Relaxed structures from a DFT study of As on P's site at the Ga core of the Lomer edge dislocation in GaP (F-43m)

They can include metastable forms and reference structures, such as a clean host or a free molecule. Learned potentials proposed many of the starting structures, and made any amorphous part.

The defect in the perfect supercell (AsGa288P287, charge +2), relaxed in r2SCAN:
576
Lattice="20.0321 -18.8864 0 20.0321 18.8864 0 0 0 15.4207" pbc="T T T"
P 20.033 -16.522 0
Ga 22.258 -15.738 0.001
P 15.58 -13.374 0
P 22.258 -13.375 0
Ga 17.806 -12.59 0.001
Ga 24.483 -12.591 0.001
P 11.129 -10.228 0
P 17.806 -10.227 0
P 24.482 -10.229 0
Ga 13.354 -9.443 0
Ga 20.031 -9.443 0
Ga 26.707 -9.444 0.001
P 13.354 -7.08 0
P 20.031 -7.08 0
P 26.708 -7.081 0
Ga 8.903 -6.295 0
Ga 15.579 -6.295 0
Ga 22.256 -6.295 0
Ga 28.934 -6.297 0.003
P 8.904 -3.932 0
P 15.58 -3.933 0
P 22.256 -3.933 -0.001
P 28.918 -3.933 0.009
P 35.629 -3.933 0.009
Ga 4.453 -3.147 0.001
Ga 11.129 -3.148 0
Ga 17.805 -3.148 0
Ga 24.48 -3.147 0
P 4.452 -0.785 0
P 11.129 -0.785 0
P 17.806 -0.785 0
P 24.482 -0.785 0
P 31.156 -0.77 0.008
P 37.842 -0.783 0
Ga 0.002 0.002 0.001
Ga 6.678 0 0.001
Ga 13.354 -0.001 0
Ga 20.031 0 0
Ga 26.707 0.001 0.002
Ga 33.387 0.001 0.002
P 6.678 2.362 0
P 13.355 2.362 0
P 20.032 2.363 0
P 26.709 2.364 0
P 33.387 2.364 0
Ga 8.903 3.146 0.001
Ga 15.58 3.146 0
Ga 22.257 3.148 0
Ga 35.612 3.15 0.001
Ga 28.933 3.15 0
P 8.903 5.509 0
P 15.581 5.508 0
P 22.258 5.511 0
P 28.934 5.512 -0.001
Ga 11.128 6.293 0.001
Ga 17.806 6.295 0.001
Ga 24.483 6.296 0
Ga 31.16 6.296 0
P 11.129 8.655 0
P 17.807 8.658 0
P 24.484 8.659 0
Ga 13.358 9.431 0.007
Ga 20.032 9.443 0
Ga 26.709 9.444 0
P 13.36 11.79 0.008
P 20.033 11.806 0
P 26.709 11.807 0
Ga 15.582 12.589 0
Ga 22.258 12.592 0.001
P 22.26 14.954 0
Ga 17.819 15.739 0.007
Ga 31.129 -3.127 0.052
Ga 18.919 -15.738 1.928
P 18.919 -13.376 1.927
P 25.597 -13.376 1.927
Ga 14.467 -12.59 1.928
Ga 21.144 -12.591 1.928
P 14.467 -10.227 1.927
P 21.144 -10.228 1.927
P 27.822 -10.229 1.927
Ga 10.015 -9.443 1.928
Ga 16.692 -9.443 1.928
Ga 23.369 -9.443 1.928
P 10.016 -7.08 1.927
P 16.693 -7.08 1.927
P 23.369 -7.081 1.927
P 30.047 -7.081 1.928
Ga 12.241 -6.295 1.928
Ga 18.918 -6.295 1.928
Ga 25.594 -6.296 1.929
Ga 32.272 -6.297 1.929
P 5.566 -3.932 1.927
P 12.242 -3.933 1.927
P 18.918 -3.933 1.927
P 25.587 -3.933 1.931
P 32.274 -3.933 1.943
Ga 7.791 -3.147 1.928
Ga 14.467 -3.148 1.928
Ga 21.142 -3.147 1.928
Ga 27.809 -3.147 1.935
Ga 34.5 -3.145 1.929
P 1.115 -0.784 1.928
P 7.791 -0.785 1.927
P 14.468 -0.785 1.927
P 21.144 -0.785 1.927
P 27.82 -0.783 1.929
P 34.501 -0.783 1.928
Ga 3.34 0.001 1.928
Ga 10.016 0 1.928
Ga 16.693 -0.001 1.928
Ga 23.369 0.001 1.928
Ga 30.043 0.012 1.934
Ga 36.727 0.001 1.928
P 3.34 2.363 1.927
P 10.016 2.362 1.927
P 16.694 2.362 1.927
P 23.37 2.363 1.927
P 30.045 2.372 1.93
P 36.726 2.363 1.927
Ga 5.565 3.148 1.928
Ga 12.242 3.146 1.929
Ga 18.919 3.148 1.928
Ga 25.595 3.149 1.928
Ga 32.273 3.15 1.928
P 12.242 5.508 1.928
P 18.919 5.51 1.927
P 25.596 5.511 1.927
P 32.274 5.512 1.927
Ga 7.79 6.295 1.928
Ga 14.469 6.29 1.93
Ga 21.144 6.296 1.928
Ga 27.821 6.297 1.928
P 14.471 8.651 1.932
P 21.145 8.658 1.927
P 27.822 8.66 1.927
Ga 10.016 9.442 1.928
Ga 16.694 9.442 1.929
Ga 23.37 9.444 1.928
P 16.695 11.805 1.928
P 23.371 11.806 1.927
Ga 18.921 12.591 1.929
Ga 25.596 12.592 1.928
P 18.928 14.953 1.932
Ga 21.151 15.74 1.93
P 20.032 -16.523 3.855
Ga 22.258 -15.738 3.856
P 15.58 -13.375 3.855
P 22.258 -13.376 3.855
Ga 17.805 -12.591 3.856
Ga 24.483 -12.591 3.856
P 11.129 -10.227 3.855
P 17.806 -10.228 3.855
P 24.483 -10.228 3.855
Ga 13.354 -9.443 3.856
Ga 20.031 -9.443 3.856
Ga 26.708 -9.443 3.856
P 13.354 -7.08 3.855
P 20.031 -7.081 3.855
P 26.708 -7.08 3.855
Ga 8.903 -6.295 3.855
Ga 15.579 -6.295 3.856
Ga 22.256 -6.295 3.856
Ga 28.933 -6.295 3.857
P 8.904 -3.932 3.855
P 15.579 -3.933 3.855
P 22.253 -3.933 3.856
P 28.933 -3.932 3.856
P 35.614 -3.933 3.855
Ga 4.454 -3.147 3.857
Ga 11.129 -3.148 3.856
Ga 17.804 -3.148 3.855
Ga 24.477 -3.147 3.858
Ga 31.159 -3.147 3.864
P 4.453 -0.784 3.855
P 11.129 -0.785 3.855
P 17.806 -0.786 3.854
P 24.481 -0.784 3.855
P 31.159 -0.783 3.855
P 37.839 -0.785 3.855
Ga 0 0 3.856
Ga 6.678 0 3.856
Ga 13.354 -0.001 3.856
Ga 20.03 0 3.855
Ga 26.706 0.002 3.857
Ga 33.385 0.001 3.856
P 6.678 2.363 3.855
P 13.355 2.362 3.855
P 20.032 2.363 3.855
P 26.708 2.365 3.855
P 33.386 2.364 3.855
Ga 8.903 3.148 3.856
Ga 15.581 3.145 3.856
Ga 22.257 3.148 3.855
Ga 35.612 3.148 3.856
Ga 28.932 3.153 3.858
P 8.903 5.51 3.855
P 15.582 5.507 3.857
P 22.258 5.511 3.854
P 28.934 5.515 3.855
Ga 11.129 6.295 3.856
Ga 17.806 6.295 3.856
Ga 24.482 6.297 3.855
Ga 31.16 6.297 3.856
P 11.129 8.658 3.855
P 17.808 8.657 3.855
P 24.484 8.659 3.854
Ga 13.355 9.442 3.857
Ga 20.033 9.443 3.856
Ga 26.708 9.445 3.855
P 13.355 11.805 3.855
P 20.034 11.805 3.855
P 26.71 11.807 3.854
Ga 15.581 12.591 3.856
Ga 22.259 12.591 3.856
P 22.262 14.954 3.857
Ga 17.808 15.739 3.856
Ga 18.919 -15.738 5.783
P 18.919 -13.376 5.782
P 25.597 -13.376 5.782
Ga 14.467 -12.59 5.783
Ga 21.144 -12.591 5.783
P 14.467 -10.228 5.782
P 21.144 -10.228 5.782
P 27.822 -10.228 5.782
Ga 10.015 -9.442 5.783
Ga 16.692 -9.443 5.783
Ga 23.37 -9.443 5.783
P 10.016 -7.08 5.782
P 16.692 -7.081 5.782
P 23.369 -7.081 5.782
P 30.048 -7.081 5.782
Ga 12.241 -6.295 5.783
Ga 18.917 -6.295 5.783
Ga 25.594 -6.295 5.783
Ga 32.273 -6.296 5.783
P 5.567 -3.932 5.782
P 12.242 -3.933 5.782
P 18.916 -3.933 5.782
P 25.593 -3.932 5.782
P 32.275 -3.933 5.782
Ga 7.792 -3.147 5.783
Ga 14.467 -3.148 5.783
Ga 21.14 -3.147 5.783
Ga 27.818 -3.147 5.783
Ga 34.5 -3.147 5.783
P 1.114 -0.785 5.782
P 7.791 -0.785 5.782
P 14.468 -0.786 5.782
P 21.143 -0.785 5.782
P 27.82 -0.784 5.782
P 34.5 -0.785 5.782
Ga 3.339 0.001 5.783
Ga 10.016 0 5.783
Ga 16.693 -0.001 5.783
Ga 23.368 0.001 5.783
Ga 30.046 0.003 5.783
Ga 36.725 0.001 5.783
P 3.339 2.363 5.782
P 10.017 2.363 5.782
P 16.694 2.361 5.782
P 23.369 2.364 5.782
P 30.047 2.366 5.782
P 36.725 2.363 5.782
Ga 5.564 3.148 5.783
Ga 12.242 3.147 5.783
Ga 18.919 3.147 5.783
Ga 25.594 3.15 5.783
Ga 32.272 3.149 5.783
P 12.242 5.51 5.782
P 18.92 5.51 5.782
P 25.596 5.512 5.782
P 32.273 5.512 5.782
Ga 7.79 6.295 5.783
Ga 14.468 6.294 5.783
Ga 21.145 6.295 5.783
Ga 27.82 6.3 5.783
P 14.469 8.657 5.783
P 21.146 8.658 5.782
P 27.822 8.661 5.782
Ga 10.015 9.443 5.783
Ga 16.694 9.443 5.783
Ga 23.371 9.444 5.783
P 16.694 11.806 5.782
P 23.372 11.806 5.782
Ga 18.919 12.591 5.783
Ga 25.597 12.592 5.783
P 18.921 14.954 5.782
Ga 21.146 15.739 5.783
P 20.032 -16.523 7.71
Ga 22.258 -15.738 7.711
P 15.58 -13.375 7.71
P 22.258 -13.376 7.71
Ga 17.805 -12.59 7.711
Ga 24.483 -12.591 7.711
P 11.129 -10.227 7.71
P 17.806 -10.228 7.71
P 24.483 -10.228 7.71
Ga 13.354 -9.442 7.711
Ga 20.031 -9.443 7.711
Ga 26.709 -9.443 7.711
P 13.354 -7.08 7.71
P 20.031 -7.081 7.71
P 26.708 -7.08 7.71
Ga 8.903 -6.295 7.711
Ga 15.579 -6.295 7.711
Ga 22.256 -6.295 7.711
Ga 28.933 -6.295 7.71
P 8.904 -3.932 7.71
P 15.579 -3.933 7.71
P 22.253 -3.933 7.709
P 28.933 -3.932 7.709
P 35.614 -3.933 7.71
Ga 4.454 -3.147 7.71
Ga 11.129 -3.148 7.711
Ga 17.804 -3.148 7.711
Ga 24.477 -3.147 7.708
Ga 31.159 -3.147 7.703
P 4.453 -0.784 7.71
P 11.129 -0.785 7.71
P 17.806 -0.786 7.71
P 24.481 -0.784 7.709
P 31.159 -0.783 7.709
P 37.839 -0.785 7.71
Ga 0.001 0.001 7.711
Ga 6.678 0 7.711
Ga 13.354 -0.001 7.711
Ga 20.031 0 7.711
Ga 26.706 0.002 7.71
Ga 33.385 0.001 7.71
P 6.678 2.363 7.71
P 13.355 2.362 7.71
P 20.032 2.363 7.71
P 26.708 2.365 7.709
P 33.386 2.364 7.71
Ga 8.903 3.148 7.711
Ga 15.581 3.146 7.71
Ga 22.257 3.148 7.711
Ga 35.612 3.148 7.711
Ga 28.932 3.153 7.708
P 8.903 5.51 7.71
P 15.582 5.507 7.709
P 22.258 5.511 7.71
P 28.934 5.515 7.709
Ga 11.129 6.295 7.711
Ga 17.807 6.295 7.711
Ga 24.483 6.297 7.711
Ga 31.16 6.297 7.71
P 11.129 8.658 7.71
P 17.808 8.658 7.71
P 24.484 8.659 7.71
Ga 13.355 9.442 7.71
Ga 20.033 9.443 7.711
Ga 26.709 9.445 7.711
P 13.355 11.805 7.71
P 20.034 11.805 7.709
P 26.71 11.807 7.71
Ga 15.581 12.591 7.711
Ga 22.259 12.591 7.711
P 22.262 14.954 7.708
Ga 17.808 15.739 7.71
Ga 18.919 -15.738 9.638
P 18.919 -13.375 9.637
P 25.597 -13.376 9.637
Ga 14.467 -12.589 9.638
Ga 21.144 -12.591 9.638
P 14.467 -10.227 9.637
P 21.144 -10.228 9.637
P 27.822 -10.229 9.638
Ga 10.015 -9.443 9.638
Ga 16.692 -9.442 9.638
Ga 23.369 -9.443 9.638
P 10.016 -7.08 9.638
P 16.693 -7.08 9.637
P 23.369 -7.081 9.637
P 30.047 -7.081 9.637
Ga 12.241 -6.295 9.638
Ga 18.918 -6.295 9.638
Ga 25.594 -6.295 9.638
Ga 32.272 -6.297 9.638
P 5.566 -3.932 9.637
P 12.242 -3.933 9.638
P 18.918 -3.933 9.638
P 25.587 -3.933 9.634
P 32.274 -3.933 9.622
Ga 7.791 -3.147 9.638
Ga 14.467 -3.148 9.639
Ga 21.143 -3.147 9.639
Ga 27.809 -3.147 9.632
Ga 34.5 -3.145 9.638
P 1.115 -0.784 9.637
P 7.791 -0.785 9.637
P 14.468 -0.785 9.638
P 21.144 -0.785 9.638
P 27.82 -0.783 9.636
P 34.501 -0.783 9.636
Ga 3.34 0.001 9.638
Ga 10.016 0 9.638
Ga 16.693 -0.001 9.639
Ga 23.369 0.001 9.638
Ga 30.043 0.012 9.632
Ga 36.727 0.001 9.639
P 3.34 2.363 9.637
P 10.016 2.362 9.637
P 16.694 2.362 9.638
P 23.37 2.363 9.637
P 30.045 2.372 9.634
P 36.726 2.364 9.637
Ga 5.565 3.148 9.638
Ga 12.242 3.146 9.638
Ga 18.919 3.148 9.639
Ga 25.595 3.149 9.638
Ga 32.273 3.15 9.638
P 12.242 5.509 9.637
P 18.919 5.51 9.638
P 25.596 5.511 9.637
P 32.274 5.512 9.637
Ga 7.79 6.295 9.638
Ga 14.469 6.29 9.637
Ga 21.145 6.296 9.639
Ga 27.821 6.297 9.639
P 14.471 8.651 9.633
P 21.145 8.658 9.638
P 27.822 8.66 9.638
Ga 10.016 9.442 9.639
Ga 16.695 9.442 9.638
Ga 23.37 9.444 9.639
P 16.695 11.805 9.637
P 23.372 11.806 9.638
Ga 18.921 12.591 9.638
Ga 25.596 12.592 9.639
P 18.928 14.954 9.633
Ga 21.151 15.74 9.636
Ga 31.13 -3.126 11.515
P 20.033 -16.522 11.565
Ga 22.259 -15.738 11.566
P 15.58 -13.374 11.565
P 22.258 -13.375 11.565
Ga 17.806 -12.59 11.566
Ga 24.483 -12.591 11.566
P 11.129 -10.227 11.565
P 17.806 -10.227 11.565
P 24.483 -10.228 11.565
Ga 13.354 -9.443 11.566
Ga 20.031 -9.443 11.566
Ga 26.707 -9.444 11.566
P 13.354 -7.08 11.565
P 20.031 -7.08 11.565
P 26.708 -7.081 11.565
Ga 8.903 -6.295 11.566
Ga 15.579 -6.295 11.566
Ga 22.256 -6.295 11.566
Ga 28.934 -6.297 11.564
P 8.904 -3.932 11.565
P 15.58 -3.933 11.565
P 22.256 -3.933 11.565
P 28.919 -3.932 11.556
P 35.63 -3.933 11.556
Ga 4.453 -3.147 11.566
Ga 11.129 -3.148 11.566
Ga 17.805 -3.148 11.566
Ga 24.48 -3.147 11.566
P 4.453 -0.785 11.565
P 11.129 -0.785 11.565
P 17.806 -0.785 11.565
P 24.482 -0.785 11.565
P 31.155 -0.77 11.556
P 37.842 -0.783 11.565
Ga 0.002 0.002 11.565
Ga 6.678 0 11.566
Ga 13.354 -0.001 11.566
Ga 20.031 0 11.566
Ga 26.707 0.001 11.565
Ga 33.387 0.001 11.564
P 6.678 2.362 11.565
P 13.355 2.362 11.565
P 20.032 2.363 11.565
P 26.709 2.364 11.565
P 33.387 2.364 11.565
Ga 8.903 3.146 11.566
Ga 15.58 3.146 11.566
Ga 22.257 3.148 11.566
Ga 35.612 3.15 11.566
Ga 28.933 3.15 11.566
P 8.903 5.509 11.565
P 15.581 5.508 11.565
P 22.258 5.511 11.565
P 28.934 5.513 11.565
Ga 11.128 6.293 11.566
Ga 17.806 6.295 11.566
Ga 24.483 6.296 11.566
Ga 31.16 6.296 11.566
P 11.129 8.655 11.565
P 17.807 8.658 11.565
P 24.484 8.659 11.565
Ga 13.358 9.431 11.56
Ga 20.032 9.443 11.566
Ga 26.709 9.444 11.566
P 13.36 11.791 11.557
P 20.033 11.806 11.565
P 26.71 11.807 11.565
Ga 15.582 12.59 11.567
Ga 22.258 12.592 11.566
P 22.26 14.954 11.565
Ga 17.819 15.74 11.56
Ga 18.923 -15.734 13.493
P 18.921 -13.372 13.493
P 25.594 -13.378 13.493
Ga 14.467 -12.59 13.493
Ga 21.146 -12.589 13.494
P 14.467 -10.228 13.493
P 21.145 -10.227 13.493
P 27.816 -10.235 13.493
Ga 10.015 -9.443 13.493
Ga 16.692 -9.443 13.493
Ga 23.37 -9.442 13.494
P 10.016 -7.08 13.493
P 16.693 -7.08 13.493
P 23.37 -7.08 13.493
P 30.038 -7.096 13.493
Ga 32.273 -6.359 13.494
Ga 12.241 -6.295 13.494
Ga 18.918 -6.295 13.494
Ga 25.595 -6.295 13.494
P 5.566 -3.932 13.493
P 12.242 -3.933 13.493
P 18.918 -3.933 13.493
P 25.595 -3.932 13.493
As 32.274 -3.932 13.493
Ga 7.79 -3.147 13.494
Ga 14.467 -3.148 13.494
Ga 21.143 -3.147 13.494
Ga 27.819 -3.145 13.494
Ga 34.56 -3.126 13.494
P 1.114 -0.784 13.493
P 7.791 -0.785 13.493
P 14.468 -0.785 13.493
P 21.144 -0.785 13.493
P 27.82 -0.783 13.493
P 34.51 -0.77 13.493
Ga 3.339 0 13.494
Ga 10.016 0 13.494
Ga 16.693 -0.001 13.494
Ga 23.369 0.001 13.493
Ga 30.044 0.001 13.493
Ga 36.733 0.012 13.493
P 3.339 2.362 13.493
P 10.016 2.362 13.493
P 16.694 2.362 13.493
P 23.37 2.363 13.493
P 30.047 2.365 13.492
P 36.73 2.371 13.493
Ga 5.564 3.146 13.494
Ga 12.242 3.146 13.494
Ga 18.919 3.148 13.494
Ga 25.595 3.149 13.493
Ga 32.273 3.149 13.493
P 12.242 5.509 13.493
P 18.919 5.51 13.493
P 25.596 5.511 13.493
P 32.274 5.511 13.493
Ga 7.787 6.29 13.494
Ga 14.468 6.293 13.494
Ga 21.144 6.296 13.494
Ga 27.821 6.297 13.493
P 14.469 8.655 13.493
P 21.145 8.658 13.493
P 27.822 8.66 13.493
Ga 10.008 9.431 13.494
Ga 16.693 9.442 13.494
Ga 23.37 9.444 13.494
P 16.695 11.805 13.493
P 23.371 11.806 13.493
Ga 18.921 12.592 13.494
Ga 25.596 12.592 13.494
P 18.923 14.954 13.493
Ga 21.148 15.739 13.494
